Relaxed structures: amorphous SiO2/HfO2 with an oxide layer of 50% Ce and 50% Yb

Each slab has the added oxide between SiO2 below and HfO2 above. Learned potentials melted, quenched and relaxed it. DFT then relaxed only its middle, for up to 12 steps.

A slab (Ce4Hf24O110Si24Yb4), relaxed in r2SCAN:
166
Lattice="10.5 0 0 0 10.5 0 0 0 29" pbc="T T F"
O 7.656 1.917 5.428
O 2.867 2.865 5.393
O 5.545 3.432 5.359
O 0.218 3.483 5.354
O 0.972 0.906 5.491
O 0.403 8.743 5.548
O 8.999 10.304 5.547
O 10.279 6.094 5.665
O 8.203 4.44 5.764
Si 1.363 2.436 5.881
Si 7.058 3.302 5.976
Si 9.795 4.607 6.115
O 2.228 7.192 6.077
Si 0.024 10.211 6.069
Si 4.264 2.882 6.239
Si 7.805 0.562 6.293
Si 0.621 7.326 6.288
O 6.435 10.212 6.288
O 4.045 9.175 6.538
O 4.459 1.349 6.767
Si 3.308 7.849 7.086
Si 5.028 10.358 7.071
O 4.31 6.599 7.376
O 1.403 2.57 7.503
O 6.815 3.069 7.547
O 4.238 3.925 7.496
O 10.083 4.404 7.726
O 0.079 10.281 7.706
O 8.265 0.832 7.838
O 2.075 5.135 7.908
O 0.199 7.421 7.872
Si 3.682 5.298 8.13
Si 1.043 3.939 8.302
O 2.537 8.238 8.475
O 5.268 10.115 8.65
Si 9.358 0.05 8.759
Si 6.95 3.614 9.054
Si 1.195 7.598 9.165
O 8.684 9.211 9.305
O 6.794 5.198 9.404
O 8.408 3.166 9.585
O 3.712 5.189 9.771
O 5.84 2.805 9.902
O 1.316 3.787 9.884
O 9.768 0.988 10.038
O 1.451 6.352 10.154
O 0.357 8.485 10.24
Si 5.327 9.77 10.221
O 8.416 6.954 10.534
Si 9.244 8.343 10.55
Si 2.251 4.993 10.565
O 4.26 8.609 10.61
Si 8.907 2.168 10.732
Si 7.158 5.956 10.819
O 6.729 9.284 10.85
O 5.024 0.637 11.088
Si 5.951 1.939 11.241
O 7.557 1.512 11.463
O 5.835 6.624 11.484
O 9.689 3.039 11.843
O 7.746 4.853 11.88
Si 4.625 7.684 11.908
O 2.356 4.708 12.121
O 9.278 8.873 12.107
O 5.549 2.812 12.508
O 3.262 7.096 12.529
Si 9.092 4.337 12.643
Ce 7.231 9.653 12.946
O 10.078 5.559 13.041
O 5.21 8.639 13.081
Ce 0.321 8.616 13.81
Hf 2.772 5.651 13.856
Si 4.896 2.943 13.964
O 4.343 4.464 14.034
O 6.417 0.63 14.063
O 8.719 3.745 14.139
O 3.72 1.887 14.195
O 9.345 0.217 14.449
O 9.38 7.662 14.8
O 7.033 8.485 14.814
Yb 7.775 1.961 14.882
O 1.488 4.302 14.891
O 1.411 6.916 14.99
O 3.269 9.914 15.053
O 5.99 3.092 15.177
O 4.154 6.694 15.227
Si 3.003 0.944 15.308
O 1.416 1.414 15.262
Ce 9.954 5.399 15.283
Yb 4.898 8.638 15.251
Yb 5.514 5.158 15.823
O 0.838 9.248 15.855
O 7.594 5.935 16.051
Hf 10.211 0.388 16.211
Hf 7.942 7.856 16.403
Hf 1.818 3.178 16.505
O 3.403 1.577 16.784
O 8.575 1.589 16.787
O 3.519 4.341 16.792
Hf 1.541 7.706 17.011
O 0.199 4.284 17.122
O 6.116 8.723 17.141
O 10.084 6.829 17.233
O 9.117 9.4 17.243
O 0.53 1.729 17.525
O 5.428 5.583 17.908
O 3.271 8.446 17.857
O 6.259 2.025 18.226
O 1.866 6.109 18.46
Hf 3.578 5.018 18.621
O 0.924 8.895 18.602
Yb 4.234 1.828 18.789
O 2.449 3.246 18.775
O 8.28 4.749 18.838
Hf 10.278 5.402 18.801
Ce 8.049 1.854 18.902
O 7.654 7.531 18.887
Hf 6.087 8.945 19.087
Hf 9.418 8.956 19.164
O 7.668 10.187 19.347
O 2.459 0.577 19.445
Hf 1.003 1.947 19.384
Hf 6.713 5.763 19.352
Hf 2.674 9.183 19.562
O 4.774 10.352 19.726
O 10.117 0.358 19.81
O 10.322 3.557 19.821
O 4.837 3.852 19.796
O 10.029 7.132 19.888
O 5.085 7.263 19.856
O 1.108 1.944 21.435
O 6.357 1.943 21.433
O 1.11 5.444 21.436
O 6.36 5.445 21.435
O 1.109 8.943 21.435
O 6.359 8.943 21.436
O 3.83 1.942 21.63
O 9.081 1.941 21.629
O 3.83 5.44 21.63
O 9.081 5.44 21.631
O 3.831 8.939 21.631
O 9.081 8.941 21.63
Hf 4.944 0.191 21.918
Hf 10.194 0.191 21.917
Hf 4.944 3.69 21.918
Hf 10.196 3.69 21.919
Hf 4.946 7.19 21.92
Hf 10.195 7.192 21.919
Hf 2.359 1.939 23.019
Hf 7.608 1.939 23.019
Hf 2.359 5.439 23.021
Hf 7.609 5.439 23.02
Hf 2.359 8.938 23.02
Hf 7.609 8.939 23.019
O 1.063 0.193 23.392
O 3.504 0.189 23.441
O 6.312 0.194 23.391
O 8.754 0.189 23.441
O 1.062 3.693 23.393
O 3.505 3.689 23.444
O 6.313 3.693 23.39
O 8.755 3.689 23.443
O 1.062 7.194 23.395
O 3.503 7.187 23.443
O 6.312 7.193 23.394
O 8.753 7.188 23.442

A slab (Ce4Hf24O110Si24Yb4), relaxed in r2SCAN:
166
Lattice="10.5 0 0 0 10.5 0 0 0 29" pbc="T T F"
O 1.528 5.65 5.134
O 10.086 7.745 5.233
O 2.357 2.89 5.335
O 7.409 8.107 5.322
O 4.692 8.739 5.275
O 2.846 0.21 5.383
O 0.362 1.265 5.409
O 3.949 4.829 5.759
Si 0.961 7.053 5.815
O 2.122 8.178 5.754
O 8.904 10.155 5.803
Si 1.901 1.433 5.897
Si 2.369 4.428 5.889
O 8.444 2.309 6.035
O 6.804 4.389 6.048
Si 8.849 8.543 5.955
Si 3.306 9.261 5.981
Si 5.981 8.136 6.085
Si 9.491 1.085 6.255
Si 5.364 5.053 6.529
O 5.612 6.641 6.568
Si 8.04 3.655 6.858
O 9.398 4.539 7.11
O 1.598 4.3 7.344
O 0.579 6.617 7.333
O 6.166 9.104 7.393
O 1.927 1.31 7.53
O 8.875 8.168 7.529
O 3.611 9.394 7.581
O 9.86 1.13 7.842
Si 0.256 5.11 7.848
O 5.057 4.369 7.959
O 7.438 3.297 8.335
Si 4.966 9.235 8.472
Si 0.757 1.27 8.646
Si 6.065 3.795 9.069
Si 8.865 8.296 9.126
O 4.958 0.151 9.384
O 0.858 2.675 9.426
O 10.475 5.089 9.455
O 7.928 7.088 9.603
O 4.92 8.095 9.586
O 1.083 10.488 9.566
O 10.377 8.113 9.722
O 8.269 9.663 9.801
O 5.581 2.593 9.969
O 2.734 4.69 10
O 6.367 5.025 10.034
O 3.123 1.974 10.302
Si 2.152 3.237 10.326
Si 4.646 1.353 10.421
O 9.15 1.575 10.416
Si 0.756 9.239 10.551
Si 7.273 6.155 10.699
Ce 9.636 3.515 10.934
Si 8.809 0.1 11.027
O 2.01 8.415 11.134
Ce 1.69 6.07 11.349
O 8.448 5.272 11.475
O 1.206 3.59 11.64
O 10.164 9.883 11.604
Yb 4.543 8.021 11.686
O 6.404 6.791 11.905
O 4.83 1.096 12
O 3.416 6.289 12.114
O 7.735 0.435 12.178
O 7.036 3.037 13.041
Si 7.783 1.59 13.352
O 9.408 1.975 13.413
Yb 7.164 5.316 13.404
O 4.479 8.735 13.607
O 3.235 3.925 13.832
O 0.694 5.09 13.81
Ce 4.757 2.357 13.884
O 8.817 6.408 14.05
O 7.014 0.933 14.602
Si 1.86 4.2 14.653
O 1.196 2.706 14.771
Si 10.223 6.079 14.815
Si 10.27 1.897 14.851
O 4.182 0.516 15.016
Si 4.298 9.341 15.054
O 0.355 0.445 15.215
O 6.356 5.71 15.169
O 0.726 7.253 15.158
O 5.37 2.651 15.847
O 2.895 8.979 15.819
O 9.23 2.556 15.872
O 5.595 9.16 16.049
O 2.043 4.879 16.107
O 9.52 5.278 16.088
Hf 7.764 6.439 16.306
Hf 6.127 0.716 16.425
O 8.77 8.151 16.485
Ce 2.033 0.584 16.564
Yb 2.118 7.127 16.697
O 7.18 2.081 17.579
O 0.759 2.265 17.646
Hf 9.189 3.478 17.616
O 3.372 2.288 17.684
O 4.493 0.142 17.768
O 7.582 4.848 17.788
O 6.632 7.199 17.786
Yb 5.593 3.661 17.889
O 7.254 10.083 17.943
O 0.437 10.289 17.905
O 3.837 4.942 18.026
Hf 9.45 8.93 18.109
O 0.627 7.567 18.156
O 3.712 7.743 18.193
Hf 2.111 3.799 18.276
O 0.232 4.652 18.267
Hf 5.463 8.826 18.363
O 9.121 2.275 19.251
Hf 7.357 1.065 19.422
O 8.927 7.509 19.419
Hf 0.44 1.152 19.481
Hf 3.858 1.194 19.491
O 5.582 2.281 19.527
Hf 0.097 6.189 19.53
Hf 4.037 6.279 19.522
Hf 7.279 6.258 19.523
O 2.086 2.557 19.856
O 5.655 4.998 19.877
O 2.089 5.431 19.861
O 9.145 10.309 19.881
O 2.17 10.483 19.898
O 8.965 5.079 20.039
O 5.63 7.561 19.958
O 5.581 10.252 19.974
O 0.338 1.003 21.597
O 3.839 1.002 21.599
O 7.341 1.004 21.598
O 0.341 6.251 21.596
O 3.84 6.252 21.594
O 7.34 6.254 21.596
O 0.344 3.725 21.793
O 3.842 3.725 21.793
O 7.342 3.727 21.792
O 0.346 8.976 21.794
O 3.842 8.975 21.794
O 7.342 8.977 21.793
Hf 2.093 4.84 22.081
Hf 5.592 4.84 22.08
Hf 9.093 4.84 22.079
Hf 2.095 10.09 22.084
Hf 5.592 10.091 22.083
Hf 9.094 10.09 22.081
Hf 0.343 2.253 23.181
Hf 3.842 2.255 23.183
Hf 7.343 2.255 23.181
Hf 0.344 7.503 23.181
Hf 3.842 7.502 23.181
Hf 7.341 7.504 23.18
O 2.09 0.962 23.553
O 5.592 0.962 23.553
O 9.093 0.958 23.553
O 2.093 3.403 23.61
O 5.593 3.402 23.608
O 9.093 3.399 23.604
O 2.094 6.211 23.55
O 5.591 6.211 23.551
O 9.091 6.208 23.551
O 9.093 8.648 23.604
O 2.093 8.652 23.612
O 5.592 8.651 23.609

A slab (Ce4Hf24O110Si24Yb4), relaxed in r2SCAN:
166
Lattice="10.5 0 0 0 10.5 0 0 0 29" pbc="T T F"
O 2.196 9.582 5.041
O 3.457 1.497 5.18
O 4.907 9.695 5.199
O 2.229 6.995 5.326
O 3.56 4.339 5.423
O 10.252 8.343 5.556
Si 3.481 10.419 5.611
Si 1.383 8.343 5.76
O 7.583 8.795 5.811
Si 3.714 2.834 6.11
Si 2.72 5.62 6.09
O 10.402 2.577 6.321
Si 6.082 9.27 6.276
O 9.355 0.16 6.396
O 1.267 4.969 6.41
Si 9.071 9.065 6.467
O 5.261 2.635 6.63
O 6.335 0.138 7.091
Si 0.986 3.529 7.084
O 5.471 8.047 7.14
Si 9.438 1.567 7.177
O 2.467 2.821 7.207
O 7.912 2.169 7.33
O 3.667 6.087 7.336
O 3.37 10.364 7.251
Si 6.341 1.71 7.446
O 1.453 8.596 7.366
Si 4.519 7.212 8.148
O 9.073 8.654 8.055
Si 2.511 9.425 8.269
O 0.241 3.894 8.458
O 10.253 1.353 8.571
O 9.43 6.233 8.796
O 3.45 8.221 8.859
O 5.89 1.842 8.983
O 5.447 6.332 9.13
Si 9.029 7.685 9.322
O 1.793 10.363 9.358
Si 10.151 4.938 9.55
Si 0.735 1.014 9.81
O 7.532 7.738 9.952
Si 5.544 1.27 10.42
Si 6.337 6.756 10.401
O 5.415 10.148 10.445
O 1.359 2.417 10.461
O 9.134 4.196 10.519
O 0.762 5.719 10.524
O 10.015 8.058 10.57
O 4.143 1.904 10.945
O 0.172 0.602 11.333
O 5.263 7.597 11.312
O 6.802 5.606 11.407
O 6.718 1.712 11.459
Si 0.34 6.967 11.485
Si 5.245 9.182 11.744
Si 0.855 1.984 11.985
O 1.622 7.712 12.097
O 3.746 9.405 12.337
Si 3.737 2.425 12.424
Yb 8.557 4.629 12.428
O 3.789 4.028 12.534
O 9.841 6.446 12.707
O 6.441 9.354 12.786
O 2.263 1.838 12.88
O 10.315 2.861 12.86
Si 6.521 2.122 13.014
Si 2.773 8.314 13.057
O 6.757 3.708 13.188
Ce 5.129 5.574 13.19
O 4.921 1.775 13.423
O 3.659 7.103 13.639
Yb 7.972 8.371 13.728
O 7.537 1.382 14.015
O 7.218 6.43 14.098
O 2.033 9.224 14.199
O 0.053 0.368 14.643
O 9.972 8.366 14.683
O 9.131 4.385 14.792
Ce 9.888 2.343 15.081
Yb 10.128 6.264 15.088
Si 0.631 9.413 15.082
O 5.279 4.722 15.191
O 7.275 9.215 15.557
Yb 6.559 0.925 15.838
Ce 3.028 0.649 15.87
Ce 6.988 5.111 16.061
O 4.904 9.867 16.052
O 1.449 2.077 16.322
O 4.722 1.939 16.362
O 8.224 2.183 16.44
O 1.117 6.529 16.39
O 5.35 7.232 16.372
Si 5.972 8.69 16.366
O 8.635 6.507 16.629
O 1.307 9.433 16.564
Hf 1.531 7.528 17.966
O 6.544 8.731 17.995
O 3.053 0.849 18.063
O 6.616 0.912 18.096
O 6.545 3.487 18.105
O 3.166 6.164 18.144
O 10.063 0.869 18.164
O 10.089 3.412 18.154
O 3.272 8.656 18.169
O 3.083 3.346 18.331
O 6.559 6.132 18.265
O 10.055 8.321 18.319
Hf 1.297 2.099 18.412
Hf 4.806 2.145 18.444
Hf 8.269 7.378 18.432
Hf 8.39 2.05 18.488
Hf 4.779 7.226 18.518
O 1.103 5.897 19.394
Hf 2.985 4.812 19.642
Hf 10.143 9.921 19.642
Hf 10.134 4.63 19.743
Hf 6.557 4.695 19.721
O 8.548 5.851 19.658
Hf 3.07 9.964 19.684
Hf 6.57 10.04 19.699
O 4.817 0.625 19.848
O 1.353 0.631 19.861
O 8.337 0.568 19.921
O 4.798 5.808 19.989
O 4.946 3.325 20.148
O 8.302 3.335 20.138
O 1.41 8.635 20.082
O 4.93 8.573 20.126
O 8.19 8.588 20.106
O 1.312 3.378 20.159
O 3.094 4.498 21.795
O 6.596 4.5 21.794
O 10.094 4.499 21.794
O 3.091 9.746 21.775
O 6.593 9.747 21.777
O 10.094 9.747 21.776
O 3.098 1.973 21.984
O 6.597 1.976 21.986
O 10.096 1.976 21.985
O 3.096 7.221 21.978
O 6.595 7.221 21.977
O 10.095 7.221 21.977
Hf 1.347 3.09 22.28
Hf 4.847 3.09 22.281
Hf 8.346 3.091 22.28
Hf 1.345 8.338 22.26
Hf 4.846 8.338 22.26
Hf 8.346 8.337 22.26
Hf 3.096 0.499 23.363
Hf 6.597 0.501 23.364
Hf 10.096 0.501 23.363
Hf 3.095 5.758 23.374
Hf 6.595 5.758 23.375
Hf 10.095 5.757 23.373
O 1.343 4.465 23.749
O 4.845 4.466 23.748
O 8.344 4.465 23.749
O 1.347 9.713 23.728
O 4.844 9.712 23.727
O 8.348 9.71 23.728
O 8.347 1.65 23.802
O 1.347 1.651 23.8
O 4.848 1.65 23.802
O 1.344 6.907 23.793
O 4.845 6.908 23.795
O 8.345 6.907 23.795

A slab (Ce4Hf24O110Si24Yb4), relaxed in r2SCAN:
166
Lattice="10.5 0 0 0 10.5 0 0 0 29" pbc="T T F"
O 2.8 1.732 5.022
O 3.78 4.45 5.116
O 2.109 9.531 5.255
O 5.702 6.305 5.371
O 2.849 6.98 5.447
Si 3.501 2.99 5.805
Si 4.111 5.93 5.766
O 8.087 7.658 5.841
Si 2.239 0.499 5.953
Si 1.842 8.138 6.096
O 8.111 5.045 6.243
Si 7.133 6.383 6.243
O 0.204 7.961 6.153
O 4.866 2.257 6.295
O 0.777 1.049 6.38
O 9.102 10.183 6.358
Si 9.228 8.556 6.61
O 8.94 2.442 6.668
Si 9.775 1.052 6.967
O 2.535 3.349 7.069
O 3.264 0.193 7.234
Si 8.142 3.76 7.269
O 4.159 5.885 7.39
O 6.579 3.515 7.546
O 2.259 8.384 7.665
Si 5.511 2.351 7.769
O 6.653 6.576 7.785
O 4.837 8.443 7.799
Si 3.508 9.333 8.128
Si 5.133 6.892 8.233
O 8.918 8.432 8.201
O 6.283 1.079 8.415
O 9.939 0.973 8.587
Si 2.794 3.078 8.639
O 4.367 2.756 8.838
O 8.663 4.085 8.779
O 1.877 1.831 9.105
O 6.768 9.005 9.405
O 4.179 10.003 9.475
Si 5.835 10.371 9.549
Si 8.197 8.242 9.633
O 2.532 4.319 9.685
Si 0.46 1.439 9.777
O 4.83 6.827 9.794
O 8.275 6.609 9.936
Si 8.012 5.006 10
O 6.39 4.822 10.237
O 0.032 2.82 10.558
O 0.472 0.297 10.905
O 8.887 8.929 10.936
O 6.084 0.335 11.045
Si 5.432 5.907 10.966
Si 2.975 4.218 11.233
O 8.595 4.338 11.369
O 3.534 2.767 11.591
Si 9.416 2.994 11.717
O 4.081 5.331 11.682
O 8.682 1.583 11.916
O 6.239 6.795 12.028
Hf 9.498 10.294 12.186
O 1.729 4.59 12.273
O 3.458 0.439 12.965
Yb 5.774 10.387 12.982
Si 3.659 2.169 13.127
O 10.067 3.329 13.21
O 5.333 1.935 13.339
O 1.913 2.162 13.463
Si 1.144 3.564 13.461
O 2.772 8.566 13.579
O 0.594 10.069 13.553
Si 6.402 6.904 13.658
Si 2.236 10.124 13.693
O 7.905 10.14 13.666
Ce 2.145 6.518 13.882
O 7.985 7.229 13.968
O 5.539 8.252 14.016
O 0.11 7.17 14.116
O 3.769 3.524 14.185
O 6.088 5.489 14.322
Yb 5.962 3.452 14.702
O 1.294 4.466 14.805
Si 9.235 6.933 14.924
O 3.446 6.02 15.302
O 2.438 10.363 15.315
O 5.551 0.074 15.456
O 7.741 2.683 15.741
Ce 7.602 10.045 15.798
O 9.169 5.66 15.928
Ce 4.181 8.873 15.915
Yb 0.55 9.514 15.942
O 9.604 0.72 15.963
Hf 3.098 4.066 16.041
O 9.242 8.136 16.119
Ce 9.609 2.828 16.381
O 4.836 3.144 16.494
O 1.92 7.88 16.467
O 1.76 2.661 16.646
O 6.148 8.223 16.644
O 7.202 0.389 17.83
O 3.393 5.188 17.825
Hf 9.218 6.656 17.78
O 0.84 10.409 17.838
O 3.824 0.058 17.873
O 0.51 5.482 17.893
Yb 5.403 1.637 17.964
O 7.351 5.715 17.958
O 4.042 7.792 18.104
Hf 2.098 1.47 18.203
Hf 2.096 6.909 18.225
Hf 6.031 7.222 18.369
O 8.988 3.556 18.512
O 0.125 7.876 18.56
O 7.931 8.128 18.634
O 3.586 2.547 18.979
O 0.804 2.559 19.188
O 5.938 3.289 19.217
Hf 4.065 4.344 19.522
Hf 0.323 4.37 19.548
Hf 7.467 4.441 19.483
Hf 3.929 9.437 19.572
Hf 0.531 9.532 19.596
Hf 7.364 9.854 19.55
O 2.242 8.287 19.746
O 5.749 8.523 19.827
O 9.23 0.014 20.022
O 2.198 0.298 20.046
O 5.622 0.472 20.008
O 2.162 5.395 20.015
O 5.64 5.72 19.951
O 9.193 5.652 20.002
O 0.43 4.425 21.669
O 3.931 4.424 21.665
O 7.431 4.422 21.667
O 0.43 9.674 21.665
O 3.932 9.672 21.666
O 7.431 9.673 21.667
O 0.431 1.701 21.863
O 3.931 1.699 21.862
O 7.432 1.7 21.863
O 7.433 6.949 21.863
O 0.432 6.952 21.86
O 3.931 6.95 21.863
Hf 2.18 0.588 22.148
Hf 5.681 0.587 22.15
Hf 9.18 0.589 22.15
Hf 2.18 5.838 22.151
Hf 5.681 5.838 22.151
Hf 9.182 5.837 22.151
Hf 3.931 3.173 23.249
Hf 0.432 8.423 23.249
Hf 0.431 3.174 23.251
Hf 7.431 3.175 23.251
Hf 3.932 8.424 23.25
Hf 7.433 8.422 23.25
O 2.184 4.468 23.623
O 5.677 4.468 23.624
O 9.178 4.47 23.625
O 2.179 9.718 23.621
O 5.681 9.718 23.623
O 9.18 9.718 23.623
O 2.18 2.027 23.674
O 5.681 2.027 23.675
O 9.182 2.029 23.675
O 2.18 7.277 23.675
O 5.682 7.277 23.675
O 9.184 7.277 23.675

A slab (Ce4Hf24O110Si24Yb4), relaxed in r2SCAN:
166
Lattice="10.5 0 0 0 10.5 0 0 0 29" pbc="T T F"
O 2.996 5.014 5.026
O 5.366 3.873 5.427
O 5.246 6.572 5.367
Si 4.455 5.193 5.729
O 0.257 4.085 5.991
O 7.318 8.254 5.962
Si 1.819 4.564 6.094
O 7.016 1.911 6.166
O 10.146 8.079 6.316
O 3.101 0.407 6.547
Si 5.887 7.631 6.452
O 2.465 3.141 6.615
Si 5.922 2.995 6.687
O 4.772 8.794 6.705
O 1.563 6.036 6.757
Si 8.675 8.676 6.799
O 8.685 10.321 6.848
O 2.119 8.527 7.133
Si 8.118 1.306 7.2
Si 0.922 7.451 7.196
Si 3.167 1.871 7.295
O 9.255 2.443 7.311
Si 3.418 9.474 7.28
O 4.739 2.2 7.443
Si 10.026 3.853 7.444
O 4.248 5.209 7.387
O 6.521 4.073 7.778
O 9.201 5.213 7.845
O 6.17 6.789 7.825
O 8.483 7.932 8.225
Si 5.619 5.339 8.297
O 7.323 1.287 8.614
O 0.644 3.569 8.598
Si 9.276 6.598 8.743
O 0.328 7.123 8.69
O 2.486 1.594 8.751
O 3.622 9.763 8.883
Si 2.856 0.352 9.747
O 5.247 5.537 9.832
Si 7.294 2.018 10.088
Si 1.099 3.32 10.16
O 8.482 3.057 10.29
O 9.007 6.371 10.321
O 5.958 2.941 10.484
O 1.606 10.281 10.62
O 3.944 0.959 10.769
O 2.645 3.289 10.824
O 0.387 2.129 10.924
O 0.459 4.666 10.924
O 7.248 0.852 11.253
Si 10.224 6.04 11.344
Si 4.96 6.213 11.262
O 3.377 6.484 11.477
O 0.799 7.225 11.503
O 5.852 7.531 11.541
Si 3.336 2.109 11.73
Si 5.848 3.456 12.021
Yb 9.5 3.13 12.072
O 5.351 5.01 12.305
Si 2.254 7.333 12.266
O 2.779 8.868 12.346
Si 1.786 10.166 12.252
O 2.377 1.169 12.71
O 4.56 2.626 12.651
O 9.467 5.528 12.711
Si 7.609 0.444 12.79
O 7.61 9.3 12.754
O 7.18 3.346 12.903
Si 6.511 8.107 12.938
O 8.985 1.29 13.194
O 0.7 9.881 13.412
O 7.235 6.745 13.54
O 1.889 6.828 13.758
O 0.952 3.479 13.894
O 5.361 8.528 13.948
O 6.621 0.949 14.022
Si 8.629 6.07 14.056
O 9.488 7.152 14.82
Ce 0.912 1.378 14.879
Yb 8.006 2.557 14.858
O 8.197 4.746 14.871
Yb 0.678 8.218 14.991
O 4.022 3.606 15.069
Ce 2.122 4.811 15.096
Ce 5.707 5.046 15.099
O 3.073 0.444 15.314
O 3.988 6.198 15.283
Ce 4.802 1.396 15.447
O 9.749 2.001 15.765
Yb 4.777 8.183 15.864
O 6.402 3.012 16.217
O 6.295 6.738 16.333
O 0.716 9.97 16.265
O 1.436 6.722 16.476
O 5.662 10.079 16.489
O 1.688 3.138 16.558
O 4.866 1.613 18.055
O 5.072 4.833 18.108
O 7.632 4.851 18.09
O 4.803 8.098 18.099
O 7.387 1.289 18.186
O 10.117 1.365 18.23
O 10.051 8.293 18.157
Hf 0.688 10.085 18.228
Hf 6.434 3.137 18.318
O 0.096 4.843 18.302
O 7.319 8.426 18.268
Hf 0.946 2.905 18.368
Hf 6.436 6.554 18.356
Hf 0.921 6.783 18.378
Hf 6.224 10.137 18.392
O 2.087 0.989 18.727
O 2.039 8.677 18.808
O 2.638 6.324 19.385
O 2.621 3.339 19.453
Hf 3.733 1.536 19.639
Hf 8.793 1.333 19.739
Hf 3.919 4.831 19.718
Hf 9.015 4.843 19.66
Hf 3.704 8.144 19.684
Hf 8.778 8.382 19.737
O 7.809 3.129 19.865
O 7.831 6.56 19.893
O 4.717 10.107 19.958
O 7.653 10.126 20.037
O 10.23 10.073 20.139
O 5.118 3.108 20.156
O 10.31 3.076 20.184
O 5.105 6.573 20.167
O 10.32 6.627 20.183
O 3.889 1.361 21.808
O 9.14 1.361 21.797
O 3.89 4.839 21.806
O 9.141 4.838 21.798
O 3.903 8.349 21.802
O 9.154 8.349 21.793
O 1.17 1.351 22.003
O 6.418 1.351 22.002
O 1.17 4.844 22.004
O 6.419 4.845 22.002
O 1.181 8.348 21.994
O 6.429 8.349 21.99
Hf 0.054 3.097 22.287
Hf 5.302 3.098 22.293
Hf 0.066 6.596 22.28
Hf 5.314 6.597 22.284
Hf 0.066 10.098 22.278
Hf 5.314 10.099 22.286
Hf 2.644 1.349 23.394
Hf 7.897 1.35 23.386
Hf 2.645 4.844 23.393
Hf 7.897 4.844 23.386
Hf 2.652 8.347 23.387
Hf 7.903 8.347 23.378
O 9.198 6.596 23.748
O 9.199 10.101 23.747
O 1.496 3.097 23.816
O 3.94 3.1 23.775
O 6.749 3.099 23.815
O 9.191 3.099 23.766
O 1.507 6.601 23.811
O 3.948 6.597 23.757
O 6.758 6.602 23.807
O 1.506 10.094 23.809
O 3.948 10.1 23.758
O 6.76 10.096 23.808
